Relaxed structures from a DFT study of these cases, among others:
- a bilayer of α-In2Se3-type Ga2Se3 (fourfold side down) on α-In2Se3-type Ga2Se3 (fourfold side up) in AcBbA BaAcB stacking; sites lettered from the bottom, anions in capitals
- a bilayer of α-In2Se3-type Ga2Se3 (fourfold side down) on α-In2Se3-type Ga2Se3 (fourfold side up) in AcBbA CbBaC stacking; sites lettered from the bottom, anions in capitals
- a bilayer of α-In2Se3-type Ga2Se3 (fourfold side down) on α-In2Se3-type Ga2Se3 (fourfold side up) midway between AcBbA BaAcB and AcBbA CbBaC stacking; sites lettered from the bottom, anions in capitals
- a bilayer of α-In2Se3-type Ga2Se3 (fourfold side down) on α-In2Se3-type Ga2Se3 (fourfold side up) in AcBbA AcCbA stacking; sites lettered from the bottom, anions in capitals
- a bilayer of α-In2Se3-type Ga2Se3 (fourfold side down) on α-In2Se3-type Ga2Se3 (fourfold side up) sliding from AcBbA BaAcB to AcBbA CbBaC stacking; sites lettered from the bottom, anions in capitals
- a bilayer of α-In2Se3-type Ga2Se3 (fourfold side down) on α-In2Se3-type Ga2Se3 (fourfold side up) with its upper layer shifted 1/6 of the cell's long diagonal from AcBbA AcCbA stacking; sites lettered from the bottom, anions in capitals
- a bilayer of α-In2Se3-type Ga2Se3 (fourfold side down) on α-In2Se3-type Ga2Se3 (fourfold side up) with its upper layer shifted 5/12 of the cell's long diagonal from AcBbA AcCbA stacking; sites lettered from the bottom, anions in capitals
- a bilayer of α-In2Se3-type Ga2Se3 (fourfold side down) on α-In2Se3-type Ga2Se3 (fourfold side up) with its upper layer shifted 7/12 of the cell's long diagonal from AcBbA AcCbA stacking; sites lettered from the bottom, anions in capitals

They can include metastable forms, forms that only their symmetry keeps from distorting, and reference structures, such as a clean host or a free molecule. Many lattices were held, and may come from another functional.

A free-standing sheet (4 Ga and 6 Se atoms), relaxed in r2SCAN+rVV10:
10
Lattice="3.2704 -1.8882 0 3.2704 1.8882 0 0 0 30" pbc="T T F"
Se 0 0 6.72
Ga 4.361 0 7.953
Se 2.18 0 9.553
Ga 2.18 0 11.877
Se 0 0 13.01
Se 0 0 16.99
Ga 4.361 0 18.123
Se 4.361 0 20.447
Ga 2.18 0 22.047
Se 0 0 23.28

A free-standing sheet (4 Ga and 6 Se atoms), relaxed in r2SCAN+rVV10 with the layers' lateral shift held:
10
Lattice="3.2704 -1.8882 0 3.2704 1.8882 0 0 0 30" pbc="T T F"
Se 0.105 0 6.925
Ga 4.475 0 8.157
Se 2.203 0 9.763
Ga 2.062 0 12.082
Se 6.417 0 13.214
Se 1.214 0 16.786
Ga 5.569 0 17.918
Se 5.428 0 20.237
Ga 3.156 0 21.843
Se 0.985 0 23.075

A free-standing sheet (4 Ga and 6 Se atoms), relaxed in r2SCAN+rVV10:
10
Lattice="3.2704 -1.8882 0 3.2704 1.8882 0 0 0 30" pbc="T T F"
Se 0 0 7.055
Ga 4.361 0 8.289
Se 2.18 0 9.888
Ga 2.18 0 12.211
Se 0 0 13.342
Se 2.18 0 16.658
Ga 0 0 17.789
Se 0 0 20.112
Ga 4.361 0 21.711
Se 2.18 0 22.945

A free-standing sheet (4 Ga and 6 Se atoms), relaxed in r2SCAN+rVV10 with the layers' lateral shift held:
10
Lattice="3.2704 -1.8882 0 3.2704 1.8882 0 0 0 30" pbc="T T F"
Se 6.504 0 7.025
Ga 4.322 0 8.258
Se 2.174 0 9.859
Ga 2.221 0 12.182
Se 0.041 0 13.314
Se 2.684 0 16.686
Ga 0.505 0 17.818
Se 0.552 0 20.141
Ga 4.944 0 21.742
Se 2.762 0 22.975

A free-standing sheet (4 Ga and 6 Se atoms), relaxed in r2SCAN+rVV10 with the layers' lateral shift held:
10
Lattice="3.2704 -1.8882 0 3.2704 1.8882 0 0 0 30" pbc="T T F"
Se 6.538 0 6.998
Ga 4.358 0 8.231
Se 2.178 0 9.832
Ga 2.185 0 12.155
Se 0.003 0 13.287
Se 3.268 0 16.713
Ga 1.085 0 17.845
Se 1.092 0 20.168
Ga 5.453 0 21.769
Se 3.273 0 23.002

A free-standing sheet (4 Ga and 6 Se atoms), relaxed in r2SCAN+rVV10 with the layers' lateral shift held:
10
Lattice="3.2704 -1.8882 0 3.2704 1.8882 0 0 0 30" pbc="T T F"
Se 0.012 0 7.032
Ga 4.372 0 8.265
Se 2.182 0 9.866
Ga 2.17 0 12.189
Se 6.526 0 13.322
Se 3.83 0 16.678
Ga 1.645 0 17.811
Se 1.634 0 20.134
Ga 5.984 0 21.735
Se 3.804 0 22.968

A free-standing sheet (4 Ga and 6 Se atoms), relaxed in r2SCAN+rVV10:
10
Lattice="3.2704 -1.8882 0 3.2704 1.8882 0 0 0 30" pbc="T T F"
Se 0 0 7.069
Ga 4.361 0 8.302
Se 2.18 0 9.903
Ga 2.18 0 12.227
Se 0 0 13.359
Se 4.361 0 16.641
Ga 2.18 0 17.773
Se 2.18 0 20.097
Ga 0 0 21.698
Se 4.361 0 22.931

A free-standing sheet (4 Ga and 6 Se atoms), relaxed in r2SCAN+rVV10 with the layers' lateral shift held:
10
Lattice="3.2704 -1.8882 0 3.2704 1.8882 0 0 0 30" pbc="T T F"
Se 6.425 0 6.924
Ga 4.241 0 8.156
Se 2.164 0 9.764
Ga 2.303 0 12.083
Se 0.129 0 13.216
Se 5.322 0 16.784
Ga 3.147 0 17.917
Se 3.286 0 20.236
Ga 1.21 0 21.844
Se 5.567 0 23.076

A free-standing sheet (4 Ga and 6 Se atoms), relaxed in rev-vdW-DF2:
10
Lattice="3.2977 -1.9039 0 3.2977 1.9039 0 0 0 30" pbc="T T F"
Se 0 0 6.689
Ga 4.397 0 7.943
Se 2.198 0 9.544
Ga 2.198 0 11.897
Se 0 0 13.054
Se 0 0 16.946
Ga 4.397 0 18.103
Se 4.397 0 20.456
Ga 2.198 0 22.057
Se 0 0 23.311

A free-standing sheet (4 Ga and 6 Se atoms), relaxed in rev-vdW-DF2 with the layers' lateral shift held:
10
Lattice="3.2977 -1.9039 0 3.2977 1.9039 0 0 0 30" pbc="T T F"
Se 0.129 0 6.893
Ga 4.539 0 8.147
Se 2.234 0 9.756
Ga 2.048 0 12.103
Se 6.44 0 13.259
Se 1.255 0 16.741
Ga 5.647 0 17.897
Se 5.461 0 20.244
Ga 3.156 0 21.853
Se 0.97 0 23.107

A free-standing sheet (4 Ga and 6 Se atoms), relaxed in rev-vdW-DF2:
10
Lattice="3.2977 -1.9039 0 3.2977 1.9039 0 0 0 30" pbc="T T F"
Se 0 0 7.008
Ga 4.397 0 8.262
Se 2.198 0 9.863
Ga 2.198 0 12.217
Se 0 0 13.372
Se 2.198 0 16.628
Ga 0 0 17.783
Se 0 0 20.137
Ga 4.397 0 21.738
Se 2.198 0 22.992

A free-standing sheet (4 Ga and 6 Se atoms), relaxed in rev-vdW-DF2 with the layers' lateral shift held:
10
Lattice="3.2977 -1.9039 0 3.2977 1.9039 0 0 0 30" pbc="T T F"
Se 6.554 0 6.99
Ga 4.353 0 8.244
Se 2.189 0 9.846
Ga 2.246 0 12.198
Se 0.047 0 13.354
Se 2.701 0 16.646
Ga 0.503 0 17.802
Se 0.559 0 20.154
Ga 4.991 0 21.756
Se 2.79 0 23.01

A free-standing sheet (4 Ga and 6 Se atoms), relaxed in rev-vdW-DF2 with the layers' lateral shift held:
10
Lattice="3.2977 -1.9039 0 3.2977 1.9039 0 0 0 30" pbc="T T F"
Se 6.594 0 6.966
Ga 4.396 0 8.22
Se 2.196 0 9.821
Ga 2.202 0 12.175
Se 0.001 0 13.331
Se 3.297 0 16.669
Ga 1.095 0 17.825
Se 1.101 0 20.179
Ga 5.497 0 21.78
Se 3.299 0 23.034

A free-standing sheet (4 Ga and 6 Se atoms), relaxed in rev-vdW-DF2 with the layers' lateral shift held:
10
Lattice="3.2977 -1.9039 0 3.2977 1.9039 0 0 0 30" pbc="T T F"
Se 0.053 0 7.017
Ga 4.454 0 8.271
Se 2.21 0 9.874
Ga 2.14 0 12.226
Se 6.533 0 13.382
Se 3.91 0 16.618
Ga 1.707 0 17.774
Se 1.638 0 20.126
Ga 5.989 0 21.729
Se 3.795 0 22.983

A free-standing sheet (4 Ga and 6 Se atoms), relaxed in rev-vdW-DF2:
10
Lattice="3.2977 -1.9039 0 3.2977 1.9039 0 0 0 30" pbc="T T F"
Se 0 0 7.053
Ga 4.397 0 8.307
Se 2.198 0 9.908
Ga 2.198 0 12.262
Se 0 0 13.417
Se 4.397 0 16.583
Ga 2.198 0 17.738
Se 2.198 0 20.092
Ga 0 0 21.693
Se 4.397 0 22.947

A free-standing sheet (4 Ga and 6 Se atoms), relaxed in rev-vdW-DF2 with the layers' lateral shift held:
10
Lattice="3.2977 -1.9039 0 3.2977 1.9039 0 0 0 30" pbc="T T F"
Se 6.461 0 6.896
Ga 4.26 0 8.149
Se 2.176 0 9.76
Ga 2.342 0 12.108
Se 0.151 0 13.264
Se 5.346 0 16.736
Ga 3.154 0 17.892
Se 3.321 0 20.24
Ga 1.236 0 21.851
Se 5.63 0 23.104

A free-standing sheet (4 Ga and 6 Se atoms), relaxed in optB86b-vdW:
10
Lattice="3.2911 -1.9001 0 3.2911 1.9001 0 0 0 30" pbc="T T F"
Se 0 0 6.697
Ga 4.388 0 7.952
Se 2.194 0 9.552
Ga 2.194 0 11.903
Se 0 0 13.061
Se 0 0 16.939
Ga 4.388 0 18.097
Se 4.388 0 20.448
Ga 2.194 0 22.048
Se 0 0 23.303

A free-standing sheet (4 Ga and 6 Se atoms), relaxed in optB86b-vdW with the layers' lateral shift held:
10
Lattice="3.2911 -1.9001 0 3.2911 1.9001 0 0 0 30" pbc="T T F"
Se 0.134 0 6.901
Ga 4.536 0 8.155
Se 2.233 0 9.764
Ga 2.036 0 12.106
Se 6.42 0 13.264
Se 1.259 0 16.736
Ga 5.644 0 17.894
Se 5.446 0 20.236
Ga 3.143 0 21.845
Se 0.963 0 23.099

A free-standing sheet (4 Ga and 6 Se atoms), relaxed in optB86b-vdW:
10
Lattice="3.2911 -1.9001 0 3.2911 1.9001 0 0 0 30" pbc="T T F"
Se 0 0 7.013
Ga 4.388 0 8.268
Se 2.194 0 9.867
Ga 2.194 0 12.218
Se 0 0 13.376
Se 2.194 0 16.624
Ga 0 0 17.782
Se 0 0 20.133
Ga 4.388 0 21.732
Se 2.194 0 22.987

A free-standing sheet (4 Ga and 6 Se atoms), relaxed in optB86b-vdW with the layers' lateral shift held:
10
Lattice="3.2911 -1.9001 0 3.2911 1.9001 0 0 0 30" pbc="T T F"
Se 6.543 0 6.991
Ga 4.346 0 8.246
Se 2.185 0 9.847
Ga 2.239 0 12.197
Se 0.046 0 13.354
Se 2.697 0 16.646
Ga 0.503 0 17.803
Se 0.558 0 20.153
Ga 4.979 0 21.754
Se 2.782 0 23.009

A free-standing sheet (4 Ga and 6 Se atoms), relaxed in optB86b-vdW with the layers' lateral shift held:
10
Lattice="3.2911 -1.9001 0 3.2911 1.9001 0 0 0 30" pbc="T T F"
Se 6.581 0 6.971
Ga 4.387 0 8.226
Se 2.192 0 9.826
Ga 2.198 0 12.177
Se 0.001 0 13.334
Se 3.29 0 16.666
Ga 1.093 0 17.823
Se 1.099 0 20.174
Ga 5.487 0 21.774
Se 3.292 0 23.029

A free-standing sheet (4 Ga and 6 Se atoms), relaxed in optB86b-vdW with the layers' lateral shift held:
10
Lattice="3.2911 -1.9001 0 3.2911 1.9001 0 0 0 30" pbc="T T F"
Se 0.053 0 7.022
Ga 4.445 0 8.277
Se 2.206 0 9.878
Ga 2.135 0 12.228
Se 6.52 0 13.385
Se 3.902 0 16.615
Ga 1.705 0 17.772
Se 1.633 0 20.122
Ga 5.977 0 21.723
Se 3.787 0 22.978

A free-standing sheet (4 Ga and 6 Se atoms), relaxed in optB86b-vdW:
10
Lattice="3.2911 -1.9001 0 3.2911 1.9001 0 0 0 30" pbc="T T F"
Se 0 0 7.05
Ga 4.388 0 8.305
Se 2.194 0 9.905
Ga 2.194 0 12.256
Se 0 0 13.413
Se 4.388 0 16.587
Ga 2.194 0 17.744
Se 2.194 0 20.095
Ga 0 0 21.695
Se 4.388 0 22.95

A free-standing sheet (4 Ga and 6 Se atoms), relaxed in optB86b-vdW with the layers' lateral shift held:
10
Lattice="3.2911 -1.9001 0 3.2911 1.9001 0 0 0 30" pbc="T T F"
Se 6.449 0 6.903
Ga 4.251 0 8.156
Se 2.169 0 9.766
Ga 2.339 0 12.11
Se 0.151 0 13.268
Se 5.334 0 16.732
Ga 3.147 0 17.89
Se 3.316 0 20.234
Ga 1.234 0 21.844
Se 5.619 0 23.097

A free-standing sheet (4 Ga and 6 Se atoms), relaxed in LDA:
10
Lattice="3.2352 -1.8678 0 3.2352 1.8678 0 0 0 30" pbc="T T F"
Se 0 0 6.814
Ga 4.314 0 8.05
Se 2.157 0 9.616
Ga 2.157 0 11.934
Se 0 0 13.073
Se 0 0 16.927
Ga 4.314 0 18.066
Se 4.314 0 20.384
Ga 2.157 0 21.95
Se 0 0 23.186

A free-standing sheet (4 Ga and 6 Se atoms), relaxed in LDA with the layers' lateral shift held:
10
Lattice="3.2352 -1.8678 0 3.2352 1.8678 0 0 0 30" pbc="T T F"
Se 0.08 0 7.004
Ga 4.399 0 8.24
Se 2.18 0 9.81
Ga 2.064 0 12.125
Se 6.374 0 13.264
Se 1.175 0 16.736
Ga 5.485 0 17.875
Se 5.368 0 20.19
Ga 3.149 0 21.76
Se 0.999 0 22.996

A free-standing sheet (4 Ga and 6 Se atoms), relaxed in LDA:
10
Lattice="3.2352 -1.8678 0 3.2352 1.8678 0 0 0 30" pbc="T T F"
Se 0 0 7.168
Ga 4.314 0 8.404
Se 2.157 0 9.97
Ga 2.157 0 12.288
Se 0 0 13.428
Se 2.157 0 16.572
Ga 0 0 17.712
Se 0 0 20.03
Ga 4.314 0 21.596
Se 2.157 0 22.832

A free-standing sheet (4 Ga and 6 Se atoms), relaxed in LDA with the layers' lateral shift held:
10
Lattice="3.2352 -1.8678 0 3.2352 1.8678 0 0 0 30" pbc="T T F"
Se 6.437 0 7.141
Ga 4.278 0 8.377
Se 2.147 0 9.944
Ga 2.196 0 12.262
Se 0.04 0 13.401
Se 2.656 0 16.599
Ga 0.5 0 17.738
Se 0.549 0 20.056
Ga 4.888 0 21.623
Se 2.73 0 22.859

A free-standing sheet (4 Ga and 6 Se atoms), relaxed in LDA with the layers' lateral shift held:
10
Lattice="3.2352 -1.8678 0 3.2352 1.8678 0 0 0 30" pbc="T T F"
Se 6.469 0 7.121
Ga 4.312 0 8.358
Se 2.155 0 9.924
Ga 2.16 0 12.242
Se 0.001 0 13.381
Se 3.234 0 16.619
Ga 1.075 0 17.758
Se 1.08 0 20.076
Ga 5.393 0 21.642
Se 3.237 0 22.879

A free-standing sheet (4 Ga and 6 Se atoms), relaxed in LDA with the layers' lateral shift held:
10
Lattice="3.2352 -1.8678 0 3.2352 1.8678 0 0 0 30" pbc="T T F"
Se 0.038 0 7.18
Ga 4.354 0 8.416
Se 2.166 0 9.983
Ga 2.115 0 12.301
Se 6.424 0 13.44
Se 3.82 0 16.56
Ga 1.66 0 17.699
Se 1.608 0 20.017
Ga 5.891 0 21.584
Se 3.736 0 22.82

A free-standing sheet (4 Ga and 6 Se atoms), relaxed in LDA:
10
Lattice="3.2352 -1.8678 0 3.2352 1.8678 0 0 0 30" pbc="T T F"
Se 0 0 7.213
Ga 4.314 0 8.449
Se 2.157 0 10.015
Ga 2.157 0 12.334
Se 0 0 13.473
Se 4.314 0 16.527
Ga 2.157 0 17.666
Se 2.157 0 19.985
Ga 0 0 21.551
Se 4.314 0 22.787

A free-standing sheet (4 Ga and 6 Se atoms), relaxed in LDA with the layers' lateral shift held:
10
Lattice="3.2352 -1.8678 0 3.2352 1.8678 0 0 0 30" pbc="T T F"
Se 6.4 0 7.002
Ga 4.24 0 8.238
Se 2.141 0 9.807
Ga 2.234 0 12.123
Se 0.082 0 13.263
Se 5.31 0 16.737
Ga 3.158 0 17.877
Se 3.251 0 20.193
Ga 1.152 0 21.762
Se 5.463 0 22.998

A free-standing sheet (4 Ga and 6 Se atoms), relaxed in r2SCAN+rVV10 with the layers' lateral shift held:
10
Lattice="3.2704 -1.8882 0 3.2704 1.8882 0 0 0 30" pbc="T T F"
Se 3.278 1.81 6.964
Ga 4.368 -0.085 8.197
Se 2.178 -0.013 9.801
Ga 2.174 0.087 12.122
Se 3.263 -1.799 13.254
Se 3.277 0.383 16.746
Ga 1.097 0.385 17.878
Se 1.092 0.485 20.199
Ga 5.443 0.557 21.803
Se 3.263 0.551 23.036
